Relaxed structures from a DFT study of these cases:
- tricarbonyl(trimethylenemethane)ruthenium adsorbed on a full inhibitor layer of butyltrihydroxysilane (bound by Si(nBu)(OH)3 + H* → SiC4H11O2* + H2O; 2.8 per nm²) on amorphous SiO2 with 4.1 OH per nm²
- the reaction O-H* + Ru(tmm)(CO)3 → O-Ru(CO)3(tmm·H)* (Ru(tmm)(CO)3 = tricarbonyl(trimethylenemethane)ruthenium) at a full inhibitor layer of butyltrihydroxysilane (bound by Si(nBu)(OH)3 + H* → SiC4H11O2* + H2O; 2.8 per nm²) on amorphous SiO2 with 4.1 OH per nm²
- the reaction [C4H11O2Si]* + Ru(tmm)(CO)3 → [C4H11O2Si]Ru(tmm)(CO)2* + CO (Ru(tmm)(CO)3 = tricarbonyl(trimethylenemethane)ruthenium) at a full inhibitor layer of butyltrihydroxysilane (bound by Si(nBu)(OH)3 + H* → SiC4H11O2* + H2O; 2.8 per nm²) on amorphous SiO2 with 4.1 OH per nm²
- the reaction Ru(tmm)(CO)3 → Ru(tmm)(CO)2* + CO (Ru(tmm)(CO)3 = tricarbonyl(trimethylenemethane)ruthenium) at a full inhibitor layer of butyltrihydroxysilane (bound by Si(nBu)(OH)3 + H* → SiC4H11O2* + H2O; 2.8 per nm²) on amorphous SiO2 with 4.1 OH per nm²
- tricarbonyl(trimethylenemethane)ruthenium adsorbed on a full inhibitor layer of butyltrihydroxysilane (bound by Si(nBu)(OH)3 + H* → SiC4H11O2* + H2O; 2.8 per nm²), less one molecule per cell, on amorphous SiO2 with 4.1 OH per nm²
- the reaction O-H* + Ru(tmm)(CO)3 → O-Ru(CO)3(tmm·H)* (Ru(tmm)(CO)3 = tricarbonyl(trimethylenemethane)ruthenium) at a full inhibitor layer of butyltrihydroxysilane (bound by Si(nBu)(OH)3 + H* → SiC4H11O2* + H2O; 2.8 per nm²), less one molecule per cell, on amorphous SiO2 with 4.1 OH per nm²
- the reaction Ru(tmm)(CO)3 → Ru(tmm)(CO)2* + CO (Ru(tmm)(CO)3 = tricarbonyl(trimethylenemethane)ruthenium) at a full inhibitor layer of butyltrihydroxysilane (bound by Si(nBu)(OH)3 + H* → SiC4H11O2* + H2O; 2.8 per nm²), less one molecule per cell, on amorphous SiO2 with 4.1 OH per nm²
- the reaction [C4H11O2Si]* + Ru(tmm)(CO)3 → [C4H11O2Si]Ru(tmm)(CO)2* + CO (Ru(tmm)(CO)3 = tricarbonyl(trimethylenemethane)ruthenium) at a full inhibitor layer of butyltrihydroxysilane (bound by Si(nBu)(OH)3 + H* → SiC4H11O2* + H2O; 2.8 per nm²), less one molecule per cell, on amorphous SiO2 with 4.1 OH per nm²

They can include metastable forms and reference structures, such as a clean host or a free molecule. Learned potentials proposed many of the starting structures, and made any amorphous part.

A slab (C19H48O69RuSi32), relaxed in r2SCAN+rVV10 with the first 34 atoms held:
169
Lattice="12.0481 0 0 -0.1842 12.0409 0 0 0 30" pbc="T T F"
H 6.495 8.504 6
H 1.397 2.37 6.221
H 5.891 4.253 6.189
H 11.44 11.547 6.236
O 0.269 11.591 6.618
O 0.771 2.226 6.933
O 8.161 3.645 7.092
H 10.633 4.226 7.212
Si 6.606 3.958 7.436
Si 6.571 8.685 7.449
Si 0.771 0.764 7.654
O 7.192 10.182 7.744
H 2.94 4.14 7.884
Si 9.444 3.98 8.027
O 5.941 2.668 8.148
O 7.549 7.546 8.092
O 5.076 8.57 8.086
O 2.237 0.405 8.21
O 6.488 5.182 8.481
O 9.145 0.083 8.704
O 11.695 0.874 8.784
O 9.067 5.368 8.81
O 3.884 10.753 8.875
O 9.703 2.679 8.951
Si 7.654 6.183 8.968
Si 7.948 10.878 9.001
Si 3.326 0.06 9.346
Si 10.2 1.178 9.301
Si 4.285 9.267 9.312
O 8.806 9.659 9.647
O 2.968 8.441 9.835
O 6.863 11.426 10.101
O 5.329 9.28 10.562
O 2.308 11.819 10.685
Si 3.017 4.296 9.332
O 3.004 5.888 9.477
O 4.472 1.166 9.665
Si 5.371 2.515 9.681
O 4.387 3.748 9.988
O 1.809 3.582 10.158
O 7.298 6.46 10.513
Si 2.867 7.026 10.586
O 10.314 1.071 10.901
O 6.5 2.622 10.873
Si 9.228 9.472 11.2
O 1.429 6.785 11.309
O 11.713 3.241 11.538
O 10.723 9.981 11.451
O 4.152 7.033 11.583
Si 1.279 3.294 11.659
O 9.026 7.962 11.699
Si 7.107 11.45 11.707
O 9.024 3.153 11.79
Si 10.434 2.332 11.918
Si 7.649 7.131 11.932
Si 4.958 8.419 11.934
Si 2.011 0.274 12.143
O 7.895 0.838 12.108
Si 7.596 2.417 12.064
O 8.237 10.378 12.098
O 1.941 1.913 12.244
O 0.331 11.785 12.35
O 6.44 8.076 12.468
O 1.656 4.543 12.663
O 5.87 11.181 12.708
Si 1.152 6.1 12.754
O 3.88 9.297 12.766
Si 11.459 10.541 12.773
O 7.918 6.036 13.066
O 11.683 6.151 13.322
O 0.29 9.282 13.278
O 2.737 11.632 13.301
O 10.706 1.775 13.394
O 7.242 2.736 13.638
O 1.946 7.11 13.778
Si 3.341 10.255 13.949
O 10.411 11.154 13.865
H 3.774 6.937 14.447
Si 1.142 8.435 14.366
H 7.962 10.114 14.446
Si 5.967 11.156 14.358
Si 10.388 0.622 14.48
O 4.691 7.221 14.531
H 8.023 4.09 14.633
Si 8.277 6.223 14.646
H 1.339 2.982 14.731
O 9.664 7.053 14.813
O 6.258 0.639 14.857
O 8.847 0.862 14.902
Si 7.455 1.699 14.923
Si 11.186 6.533 14.856
O 2.261 9.47 14.889
O 7.13 10.201 14.921
O 4.555 10.633 14.924
O 8.548 4.714 15.159
O 7.13 6.998 15.443
O 0.07 7.788 15.391
O 0.731 3.068 15.47
H 11.92 4.509 15.648
O 11.402 0.787 15.708
H 2.571 0.708 15.771
O 11.323 5.269 15.836
Si 5.55 6.833 15.866
O 5.213 5.276 16.216
O 7.327 2.539 16.27
Si 0.47 1.741 16.45
C 2.061 0.859 16.733
H 9.759 4.156 16.725
H 4.852 1.195 16.781
H 5.758 4.853 16.9
H 5.645 8.963 17.014
H 1.275 6.082 17.123
H 1.688 11.899 17.134
H 3.003 2.714 17.332
C 5.235 7.981 17.279
O 9.591 3.503 17.426
H 4.153 8.124 17.388
H 7.861 0.002 17.5
C 2.964 1.674 17.677
Si 8.037 3.036 17.657
H 3.832 11.051 17.686
H 9.529 0.468 17.768
C 4.395 1.154 17.773
O 11.949 2.293 17.849
H 11.078 2.74 17.837
H 0.894 8.424 17.77
H 8.187 9.607 17.93
O 9.576 6.578 18.017
O 7.104 4.308 18.126
C 1.611 5.881 18.131
H 9.888 9.998 18.176
C 8.566 0.328 18.275
H 2.053 4.908 18.308
C 4.329 11.782 18.328
H 4.965 1.845 18.403
H 7.56 5.092 18.447
H 5.376 11.478 18.403
H 6.907 7.337 18.491
C 10.558 6.541 18.612
C 5.827 7.502 18.608
H 2.505 1.699 18.67
C 8.919 9.926 18.678
C 1.231 8.179 18.769
C 8.089 1.657 18.879
H 5.387 6.534 18.879
C 1.984 6.977 18.967
H 7.099 1.524 19.33
C 8.525 11.256 19.306
H 3.89 11.708 19.328
H 1.39 9.012 19.444
H 8.994 9.137 19.43
H 6.075 9.439 19.491
H 8.757 1.956 19.697
Ru 0.089 6.472 19.678
C 5.61 8.484 19.753
H 4.537 8.684 19.848
H 7.577 11.147 19.847
H 9.268 11.554 20.054
C 11.787 4.708 20.342
C 2.234 6.638 20.334
H 2.698 5.686 20.557
O 11.574 3.651 20.723
H 2.411 7.435 21.046
H 7.245 7.791 20.997
C 11.399 7.446 21.148
C 6.17 7.978 21.074
H 5.692 7.039 21.367
H 6.019 8.696 21.881
O 10.986 8.054 22.025

A slab (C12H42O66Si32), relaxed in r2SCAN+rVV10 with the first 34 atoms held:
152
Lattice="12.0481 0 0 -0.1842 12.0409 0 0 0 30" pbc="T T F"
H 6.495 8.504 6
H 1.397 2.37 6.221
H 5.891 4.253 6.189
H 11.44 11.547 6.236
O 0.269 11.591 6.618
O 0.771 2.226 6.933
O 8.161 3.645 7.092
H 10.633 4.226 7.212
Si 6.606 3.958 7.436
Si 6.571 8.685 7.449
Si 0.771 0.764 7.654
O 7.192 10.182 7.744
H 2.94 4.14 7.884
Si 9.444 3.98 8.027
O 5.941 2.668 8.148
O 7.549 7.546 8.092
O 5.076 8.57 8.086
O 2.237 0.405 8.21
O 6.488 5.182 8.481
O 9.145 0.083 8.704
O 11.695 0.874 8.784
O 9.067 5.368 8.81
O 3.884 10.753 8.875
O 9.703 2.679 8.951
Si 7.654 6.183 8.968
Si 7.948 10.878 9.001
Si 3.326 0.06 9.346
Si 10.2 1.178 9.301
Si 4.285 9.267 9.312
O 8.806 9.659 9.647
O 2.968 8.441 9.835
O 6.863 11.426 10.101
O 5.329 9.28 10.562
O 2.308 11.819 10.685
Si 3.012 4.3 9.334
O 2.988 5.892 9.484
O 4.47 1.169 9.666
Si 5.368 2.519 9.68
O 4.385 3.753 9.986
O 1.807 3.586 10.161
O 7.305 6.46 10.515
Si 2.857 7.029 10.596
O 10.318 1.074 10.902
O 6.501 2.629 10.867
Si 9.235 9.477 11.198
O 1.426 6.789 11.336
O 10.73 9.989 11.444
O 11.718 3.245 11.547
O 4.151 7.033 11.584
Si 1.285 3.3 11.666
O 9.035 7.968 11.698
Si 7.11 11.451 11.705
O 9.028 3.154 11.791
Si 10.439 2.334 11.921
Si 7.66 7.132 11.931
Si 4.963 8.416 11.932
Si 2.019 0.279 12.144
O 7.893 0.842 12.103
Si 7.597 2.422 12.056
O 8.244 10.384 12.097
O 1.949 1.917 12.238
O 0.34 11.789 12.362
O 6.445 8.071 12.466
O 1.664 4.544 12.673
O 5.874 11.177 12.705
Si 1.157 6.1 12.785
O 3.888 9.294 12.769
Si 11.466 10.543 12.77
O 7.946 6.04 13.064
O 0.298 9.283 13.269
O 2.757 11.642 13.294
O 10.711 1.773 13.395
O 11.703 6.125 13.395
O 7.237 2.744 13.629
O 1.954 7.124 13.794
Si 3.35 10.262 13.944
O 10.41 11.151 13.857
H 3.781 6.937 14.436
Si 1.147 8.452 14.374
H 7.967 10.117 14.425
Si 5.972 11.154 14.353
Si 10.379 0.616 14.474
O 4.707 7.197 14.522
H 8.073 4.075 14.621
Si 8.308 6.212 14.643
O 6.25 0.64 14.847
H 1.247 3.001 14.804
O 9.679 7.057 14.847
O 8.834 0.863 14.88
Si 7.445 1.701 14.906
Si 11.209 6.552 14.923
O 2.265 9.492 14.886
O 7.144 10.208 14.915
O 4.566 10.626 14.924
O 8.603 4.699 15.141
O 7.143 6.958 15.444
O 0.078 7.831 15.41
O 0.659 3.077 15.56
O 11.368 0.771 15.722
H 2.496 0.714 15.814
H 11.908 4.556 15.791
Si 5.56 6.779 15.849
O 11.341 5.34 15.964
O 5.223 5.217 16.166
O 7.317 2.541 16.254
Si 0.403 1.728 16.508
H 4.775 1.26 16.739
C 1.999 0.853 16.785
H 9.654 4.174 16.792
H 5.725 4.79 16.879
H 5.612 8.897 17.018
H 1.631 11.888 17.173
C 5.241 7.901 17.284
H 2.911 2.711 17.429
H 4.158 8.009 17.421
H 7.649 12.007 17.369
O 9.499 3.538 17.511
H 9.5 0.424 17.646
H 8.091 9.572 17.638
H 3.839 11.067 17.597
C 4.36 1.172 17.747
C 2.913 1.657 17.727
Si 7.972 2.972 17.683
H 9.805 9.935 17.813
O 11.839 2.237 17.905
H 10.994 2.729 17.881
C 8.545 0.249 18.154
O 6.943 4.164 18.17
C 4.351 11.783 18.242
H 5.407 11.5 18.256
H 4.939 1.855 18.378
H 6.964 7.289 18.437
C 8.867 9.826 18.365
C 5.885 7.431 18.591
H 2.493 1.628 18.737
C 8.067 1.536 18.84
H 7.245 4.794 18.827
H 5.474 6.453 18.87
H 8.981 8.982 19.048
C 8.521 11.111 19.106
H 7.086 1.37 19.298
H 3.961 11.663 19.257
H 6.068 9.382 19.455
H 8.748 1.797 19.659
C 5.681 8.401 19.748
H 7.592 10.98 19.673
H 9.298 11.345 19.843
H 4.607 8.537 19.915
H 7.434 7.827 20.888
C 6.356 7.939 21.032
H 5.962 6.972 21.356
H 6.204 8.647 21.848

A slab (C12H42O66Si32), relaxed in r2SCAN+rVV10 with the first 34 atoms held:
152
Lattice="12.0481 0 0 -0.1842 12.0409 0 0 0 30" pbc="T T F"
H 6.495 8.504 6
H 1.397 2.37 6.221
H 5.891 4.253 6.189
H 11.44 11.547 6.235
O 0.269 11.591 6.618
O 0.771 2.226 6.933
O 8.161 3.645 7.092
H 10.633 4.226 7.212
Si 6.606 3.958 7.436
Si 6.571 8.685 7.449
Si 0.771 0.764 7.654
O 7.192 10.182 7.744
H 2.94 4.14 7.884
Si 9.444 3.98 8.027
O 5.941 2.668 8.148
O 7.549 7.546 8.092
O 5.076 8.57 8.086
O 2.237 0.405 8.21
O 6.488 5.182 8.481
O 9.145 0.083 8.704
O 11.695 0.874 8.784
O 9.067 5.368 8.81
O 3.884 10.753 8.875
O 9.703 2.679 8.951
Si 7.654 6.183 8.968
Si 7.948 10.878 9.001
Si 3.326 0.06 9.346
Si 10.2 1.178 9.301
Si 4.285 9.267 9.312
O 8.806 9.659 9.647
O 2.968 8.441 9.835
O 6.863 11.426 10.101
O 5.329 9.28 10.562
O 2.308 11.819 10.685
Si 3.006 4.298 9.339
O 2.992 5.893 9.503
O 4.473 1.165 9.66
Si 5.365 2.518 9.672
O 4.384 3.752 9.984
O 1.801 3.599 10.166
O 7.302 6.475 10.511
Si 2.832 7.035 10.602
O 6.529 2.628 10.821
O 10.328 1.079 10.898
Si 9.208 9.49 11.211
O 1.396 6.834 11.332
O 10.689 10.033 11.465
O 11.734 3.259 11.553
O 4.122 7.042 11.615
Si 1.305 3.32 11.691
O 9.02 7.98 11.723
Si 7.098 11.48 11.706
O 9.048 3.168 11.823
Si 10.467 2.334 11.912
Si 7.681 7.092 11.945
Si 4.976 8.416 11.926
Si 7.595 2.426 12.031
Si 2.013 0.304 12.137
O 7.938 0.854 12.066
O 8.18 10.361 12.103
O 1.988 1.933 12.207
O 0.319 11.846 12.353
O 6.413 7.957 12.518
O 1.681 4.602 12.642
O 5.849 11.278 12.708
Si 1.144 6.135 12.787
Si 11.432 10.613 12.778
O 3.979 9.256 12.877
O 8.052 5.941 12.99
O 0.283 9.364 13.273
O 2.75 11.621 13.26
O 10.706 1.807 13.396
H 4.606 5.871 13.41
O 11.679 6.136 13.397
O 7.158 2.768 13.555
H 9.299 3.82 13.79
O 1.91 7.18 13.789
O 10.359 11.215 13.853
O 5.098 5.319 14.025
Si 3.358 10.29 13.968
Si 1.124 8.509 14.363
H 7.98 10.281 14.437
Si 5.958 11.259 14.364
Si 10.358 0.68 14.499
Si 8.504 5.743 14.53
O 9.28 4.306 14.624
O 6.254 0.729 14.881
O 8.817 0.997 14.885
Si 7.421 1.836 14.894
Si 11.242 6.566 14.929
O 2.26 9.523 14.894
O 7.124 10.272 14.877
O 4.556 10.721 14.943
O 9.647 6.831 14.963
H 5.428 8.193 15.071
O 0.846 2.884 15.226
H 0.479 3.769 15.37
O 0.006 7.916 15.381
O 7.247 5.837 15.505
Si 5.595 5.866 15.479
O 11.35 0.793 15.742
H 2.539 0.643 15.825
O 11.712 5.341 15.892
C 5.071 7.577 15.903
H 3.979 7.656 15.902
O 7.245 2.715 16.215
Si 0.477 1.78 16.377
H 9.608 3.803 16.37
H 5.077 3.873 16.361
O 5.091 4.8 16.625
C 2.013 0.841 16.768
H 4.804 1.255 16.771
H 11.736 5.446 16.847
C 5.647 8.141 17.212
H 5.599 9.234 17.178
H 1.608 11.91 17.216
H 7.753 12.015 17.227
H 2.913 2.726 17.347
O 9.505 3.51 17.291
H 6.71 7.891 17.288
H 8.454 9.609 17.364
H 9.589 0.448 17.564
C 2.912 1.685 17.691
O 11.958 2.458 17.737
H 11.045 2.807 17.709
Si 7.978 3.008 17.675
H 3.84 11.1 17.662
C 4.358 1.204 17.769
H 10.107 10.067 17.775
H 6.397 4.56 17.93
C 8.624 0.246 18.039
C 9.117 9.864 18.194
C 4.331 11.829 18.308
H 4.921 1.9 18.402
O 7.124 4.153 18.43
H 3.866 7.948 18.394
H 5.385 11.547 18.371
H 4.932 6.564 18.504
C 4.921 7.658 18.462
C 8.119 1.508 18.744
H 2.471 1.706 18.692
H 9.2 8.986 18.838
C 8.592 11.076 18.952
H 7.143 1.321 19.206
H 3.901 11.738 19.309
H 7.624 10.841 19.409
H 8.792 1.765 19.573
C 5.535 8.229 19.732
H 5.499 9.321 19.725
H 6.581 7.93 19.825
H 9.268 11.328 19.777
H 5.01 7.884 20.624

A slab (C19H48O69RuSi32), relaxed in r2SCAN+rVV10 with the first 34 atoms held:
169
Lattice="12.0481 0 0 -0.1842 12.0409 0 0 0 30" pbc="T T F"
H 6.495 8.504 6
H 1.397 2.37 6.221
H 5.891 4.253 6.189
H 11.44 11.547 6.235
O 0.269 11.591 6.618
O 0.771 2.226 6.933
O 8.161 3.645 7.092
H 10.633 4.226 7.212
Si 6.606 3.958 7.436
Si 6.571 8.685 7.449
Si 0.771 0.764 7.654
O 7.192 10.182 7.744
H 2.94 4.14 7.884
Si 9.444 3.98 8.027
O 5.941 2.668 8.148
O 7.549 7.546 8.092
O 5.076 8.57 8.086
O 2.237 0.405 8.21
O 6.488 5.182 8.481
O 9.145 0.083 8.704
O 11.695 0.874 8.784
O 9.067 5.368 8.81
O 3.884 10.753 8.875
O 9.703 2.679 8.951
Si 7.654 6.183 8.968
Si 7.948 10.878 9.001
Si 3.326 0.06 9.346
Si 10.2 1.178 9.301
Si 4.285 9.267 9.312
O 8.806 9.659 9.647
O 2.968 8.441 9.835
O 6.863 11.426 10.101
O 5.329 9.28 10.562
O 2.308 11.819 10.685
Si 2.996 4.31 9.34
O 2.96 5.901 9.528
O 4.467 1.17 9.66
Si 5.358 2.524 9.671
O 4.374 3.758 9.98
O 1.786 3.609 10.162
O 7.34 6.459 10.526
Si 2.817 7.046 10.63
O 6.515 2.631 10.821
O 10.348 1.098 10.898
Si 9.214 9.494 11.204
O 1.398 6.839 11.401
O 10.696 10.062 11.4
O 11.728 3.296 11.581
O 4.124 7.047 11.625
Si 1.299 3.349 11.689
O 9.044 7.988 11.735
Si 7.112 11.499 11.7
O 9.036 3.185 11.752
Si 10.447 2.368 11.905
Si 5 8.409 11.923
Si 7.602 2.452 12.018
Si 7.725 7.067 11.969
Si 2.027 0.335 12.127
O 7.949 0.873 12.062
O 8.186 10.368 12.097
O 1.989 1.964 12.215
O 0.331 11.888 12.356
O 6.434 7.929 12.515
O 1.705 4.607 12.664
Si 11.443 10.636 12.711
O 5.863 11.296 12.701
Si 1.172 6.14 12.872
O 4.013 9.273 12.867
O 8.131 5.935 13.028
O 0.334 9.392 13.145
O 2.806 11.684 13.232
O 10.693 1.82 13.387
O 7.151 2.792 13.538
H 4.66 5.879 13.472
O 11.768 6.088 13.608
O 1.947 7.234 13.828
O 10.33 11.205 13.767
Si 3.399 10.341 13.928
O 5.181 5.345 14.078
Si 1.143 8.597 14.297
H 7.974 10.253 14.327
Si 10.323 0.655 14.443
Si 5.983 11.286 14.353
H 10.207 4.019 14.483
Si 8.63 5.709 14.559
O 9.315 4.241 14.783
O 2.263 9.62 14.832
O 6.248 0.753 14.875
O 8.803 1.006 14.884
Si 7.416 1.865 14.867
O 7.172 10.319 14.857
O 4.586 10.733 14.93
O 9.712 6.854 14.969
H 5.537 8.223 14.99
Si 11.321 6.673 15.121
O 0.004 8.129 15.34
O 7.362 5.777 15.536
Si 5.728 5.908 15.504
H 2.385 1.587 15.649
O 2.565 4.426 15.621
O 11.335 0.662 15.678
O 11.846 3.162 15.782
C 5.259 7.648 15.879
H 4.169 7.723 15.954
O 7.193 2.72 16.206
H 11.848 4.071 16.158
H 5.069 3.984 16.411
O 11.73 5.754 16.352
C 2.103 4.951 16.519
H 1.94 0.166 16.569
C 1.912 1.262 16.584
Si 0.132 1.763 16.56
H 9.625 3.599 16.624
H 4.591 1.684 16.746
O 5.162 4.904 16.69
H 7.018 8.279 16.955
C 5.932 8.296 17.097
H 5.649 9.354 17.131
H 3.716 11.35 17.331
H 7.641 11.689 17.402
H 9.383 0.424 17.521
O 9.416 3.217 17.493
C 1.906 7.744 17.467
O 2.306 8.81 17.536
C 4.193 1.428 17.736
Si 7.825 2.865 17.722
H 8.858 9.467 17.741
C 2.708 1.788 17.787
H 2.605 2.876 17.854
Ru 1.203 5.999 17.859
H 5.33 11.747 17.888
H 6.363 4.522 17.971
H 9.743 5.412 17.964
H 10.407 10.282 17.965
C 4.273 11.994 18.012
C 8.514 0.121 18.113
O 11.641 1.729 18.098
H 10.746 2.108 18.141
H 9.993 7.173 18.067
C 5.584 7.649 18.43
H 4.736 2.041 18.465
O 7.031 4.045 18.495
H 5.942 6.616 18.456
H 4.496 7.597 18.527
C 9.5 9.954 18.481
C 10.051 6.228 18.605
H 2.266 1.399 18.71
C 7.849 1.34 18.759
H 11.439 3.892 18.82
H 3.985 11.734 19.034
H 6.851 1.094 19.131
C 2.558 5.708 19.097
C 8.792 11.131 19.133
C -0.052 4.714 19.239
C 11.403 6.004 19.204
H 9.78 9.204 19.224
H 9.34 6.274 19.438
H 11.773 8.109 19.366
C 0.127 7.121 19.556
C 6.162 8.411 19.612
H 7.252 8.449 19.552
H 5.796 9.442 19.628
H 8.423 1.635 19.65
H 7.933 10.782 19.715
H 9.47 11.619 19.841
O 3.375 5.462 19.857
H 0.611 4.446 20.054
H 0.872 7.063 20.34
H 5.896 7.943 20.562

A slab (C19H48O69RuSi32), relaxed in r2SCAN+rVV10 with the first 34 atoms held:
169
Lattice="12.0481 0 0 -0.1842 12.0409 0 0 0 30" pbc="T T F"
H 6.495 8.504 6
H 1.397 2.37 6.221
H 5.891 4.253 6.189
H 11.44 11.547 6.235
O 0.269 11.591 6.618
O 0.771 2.226 6.933
O 8.161 3.645 7.092
H 10.633 4.226 7.212
Si 6.606 3.958 7.436
Si 6.571 8.685 7.449
Si 0.771 0.764 7.654
O 7.192 10.182 7.744
H 2.94 4.14 7.884
Si 9.444 3.98 8.027
O 5.941 2.668 8.148
O 7.549 7.546 8.092
O 5.076 8.57 8.086
O 2.237 0.405 8.21
O 6.488 5.182 8.481
O 9.145 0.083 8.704
O 11.695 0.874 8.784
O 9.067 5.368 8.81
O 3.884 10.753 8.875
O 9.703 2.679 8.951
Si 7.654 6.183 8.968
Si 7.948 10.878 9.001
Si 3.326 0.06 9.346
Si 10.2 1.178 9.301
Si 4.285 9.267 9.312
O 8.806 9.659 9.647
O 2.968 8.441 9.835
O 6.863 11.426 10.101
O 5.329 9.28 10.562
O 2.308 11.819 10.685
Si 3.023 4.307 9.336
O 3.013 5.901 9.496
O 4.471 1.167 9.662
Si 5.371 2.515 9.675
O 4.394 3.753 9.986
O 1.816 3.611 10.168
O 7.299 6.481 10.506
Si 2.838 7.033 10.606
O 6.533 2.619 10.826
O 10.33 1.08 10.899
Si 9.206 9.492 11.21
O 1.409 6.784 11.338
O 11.74 3.253 11.539
O 10.683 10.048 11.451
O 4.129 7.046 11.617
Si 1.307 3.323 11.679
O 9.027 7.98 11.718
Si 7.097 11.481 11.708
O 9.052 3.167 11.819
Si 10.468 2.335 11.911
Si 7.69 7.089 11.942
Si 4.982 8.421 11.93
Si 7.601 2.422 12.038
Si 2.009 0.304 12.133
O 7.95 0.851 12.069
O 8.172 10.355 12.102
O 1.988 1.941 12.231
O 0.303 11.882 12.331
O 6.417 7.948 12.518
O 1.679 4.569 12.683
O 5.847 11.293 12.709
Si 1.149 6.119 12.811
Si 11.436 10.632 12.756
O 3.986 9.266 12.875
O 8.069 5.926 12.965
O 0.334 9.406 13.21
O 2.739 11.626 13.259
O 10.718 1.823 13.402
H 4.706 5.887 13.362
O 11.695 6.085 13.435
O 7.175 2.768 13.563
H 9.302 3.818 13.783
O 1.908 7.192 13.784
O 10.359 11.225 13.835
Si 3.358 10.295 13.969
O 4.965 5.298 14.076
Si 1.115 8.53 14.333
Si 5.96 11.269 14.368
Si 10.361 0.683 14.498
Si 8.514 5.741 14.516
H 7.986 10.282 14.469
O 9.306 4.311 14.612
O 6.266 0.738 14.885
O 8.83 1.006 14.915
Si 7.43 1.848 14.915
O 2.256 9.529 14.887
O 7.114 10.27 14.875
O 4.55 10.742 14.939
H 1.375 3.121 14.989
Si 11.249 6.564 14.966
O 9.651 6.82 14.955
H 5.388 8.189 15.05
O -0.051 7.977 15.298
O 7.223 5.84 15.436
Si 5.573 5.869 15.482
O 0.634 3.088 15.601
H 2.599 0.809 15.697
O 11.397 0.772 15.705
H 0.024 4.574 15.872
C 5.081 7.587 15.914
H 3.991 7.679 15.982
O 11.74 5.488 16.076
O 7.227 2.739 16.229
H 9.785 3.707 16.307
Si 0.459 1.683 16.506
H 5.34 3.878 16.474
C 2.089 0.847 16.669
O 5.132 4.805 16.651
H 4.863 1.121 16.804
H 1.754 11.847 16.973
O 9.646 3.225 17.137
H 1.887 7.632 17.129
H 5.742 9.246 17.126
H 6.808 7.865 17.2
C 5.753 8.153 17.178
H 3.004 2.661 17.434
Si 8.081 3.104 17.618
C 2.966 1.595 17.692
H 3.814 10.962 17.653
H 7.724 12.024 17.707
C 4.391 1.063 17.79
H 6.692 4.851 17.819
H 2.513 5.376 17.911
H 9.545 0.516 18.043
O 11.956 2.064 17.964
H 11.089 2.508 17.959
C 1.29 7.765 18.025
O 9.079 7.391 18.121
O 7.515 4.505 18.192
C 10.143 6.954 18.178
H 0.92 8.765 18.214
Ru 11.82 6.112 18.342
C 4.306 11.678 18.316
H 4.953 1.732 18.447
H 5.35 11.367 18.406
C 8.547 0.42 18.488
H 4.957 6.626 18.48
C 5.069 7.716 18.468
H 4.05 8.116 18.482
H 8.349 9.699 18.48
H 2.484 1.548 18.673
C 1.906 5.55 18.795
C 8.017 1.793 18.897
H 9.988 10.222 18.856
C 1.527 6.885 19.118
C 11.032 4.681 19.249
H 6.993 1.711 19.275
C 8.974 10.141 19.257
H 3.849 11.59 19.305
H 2.001 4.821 19.589
H 8.607 2.181 19.736
H 6.819 7.718 19.745
C 5.825 8.168 19.708
H 5.954 9.254 19.711
C 8.44 11.5 19.666
O 10.582 3.906 19.976
C 5.011 4.085 20.098
H 8.999 9.439 20.092
H 7.442 11.394 20.108
C 0.521 6.973 20.153
H 0.107 7.948 20.384
H 9.072 11.945 20.442
H 5.294 7.892 20.62
O 5.165 4.929 20.827
H 0.578 6.286 20.989
